Relaxed point defects in Sc5SiS4 (I4/m)

Each is one defect in a periodic cell, named by the atoms that it adds and removes. Nearby atoms may have rearranged, and its site needn't be the most stable one. Unless it was free, the lattice is the bulk crystal's, which may come from another functional.

One interstitial Be atom (BeS32Sc40Si8), relaxed in r2SCAN with the lattice free:
81
Lattice="-8.3404 8.351 -0.0054 -8.3449 0.0023 -10.5335 -16.7058 -16.7134 -21.0508" pbc="T T T"
S -26.663 -11.69 -28.971
Sc -30.933 -7.537 -28.968
Sc -28.384 -6.658 -26.355
Sc -23.357 -13.354 -26.349
S -24.215 -10.881 -26.341
S -27.569 -9.186 -26.342
Sc -25.061 -8.37 -26.335
S -20.038 -15.052 -23.763
Sc -20.868 -12.534 -23.704
Sc -24.242 -10.837 -23.716
S -21.695 -10.021 -23.695
Si -25.042 -8.353 -23.709
Sc -22.566 -7.544 -23.695
Sc -25.851 -5.876 -23.725
S -26.695 -3.35 -23.712
S -17.461 -14.159 -21.086
Sc -18.39 -11.707 -21.072
Sc -21.687 -10.058 -21.07
S -19.228 -9.193 -21.08
Sc -25.05 -8.355 -21.077
Sc -16.725 -8.366 -21.066
S -22.519 -7.525 -21.068
Sc -20.041 -6.653 -21.091
Sc -23.335 -4.984 -21.089
S -24.203 -2.513 -21.079
S -20.043 -6.703 -18.454
Sc -17.507 -5.898 -18.461
S -18.334 -3.361 -18.451
S -15.043 -13.364 -18.446
Sc -15.891 -10.848 -18.438
Sc -19.208 -9.185 -18.445
Si -16.749 -8.383 -18.436
Sc -20.848 -4.193 -18.44
S -21.678 -1.725 -18.433
Sc -22.64 0.607 -18.291
Sc -13.336 -10.063 -15.786
S -14.183 -7.541 -15.759
S -17.51 -5.832 -15.829
Sc -14.984 -4.998 -15.816
Si -20.864 -4.19 -15.811
Sc -18.387 -3.355 -15.812
S -15.859 -2.526 -15.824
S -19.214 -0.827 -15.821
Sc -20.046 1.711 -15.819
Sc -10.819 -9.173 -13.178
S -11.7 -6.698 -13.187
S -15.028 -5.002 -13.187
Sc -12.515 -4.163 -13.167
Sc -15.878 -2.479 -13.182
S -13.349 -1.641 -13.165
Si -16.68 0.006 -13.174
Sc -14.206 0.834 -13.198
Sc -17.519 2.474 -13.202
S -18.345 5.008 -13.193
Sc -11.457 1.65 -10.723
Sc -15.178 3.492 -10.729
S -9.209 -5.841 -10.56
Sc -10.036 -3.343 -10.556
S -10.857 -0.853 -10.559
S -15.874 5.898 -10.564
Si -12.512 -4.18 -10.54
Sc -13.328 -1.711 -10.541
S -14.13 0.917 -10.461
Si -12.547 4.109 -10.518
Be -13.366 2.475 -9.254
S -6.596 -5.089 -7.988
S -11.793 1.677 -7.99
Sc -7.54 -2.469 -7.924
Sc -10.824 -0.836 -7.925
Si -8.362 0.008 -7.917
Sc -9.162 2.482 -7.937
S -13.368 6.741 -7.914
Sc -12.405 4.388 -7.829
Si -4.171 -4.163 -5.251
Sc -4.994 -1.676 -5.263
Sc -8.35 -0.008 -5.277
S -5.83 0.838 -5.286
S -9.182 2.52 -5.304
Sc -10.03 5.01 -5.282
Sc -2.472 -0.818 -2.664
S -6.695 3.358 -2.714
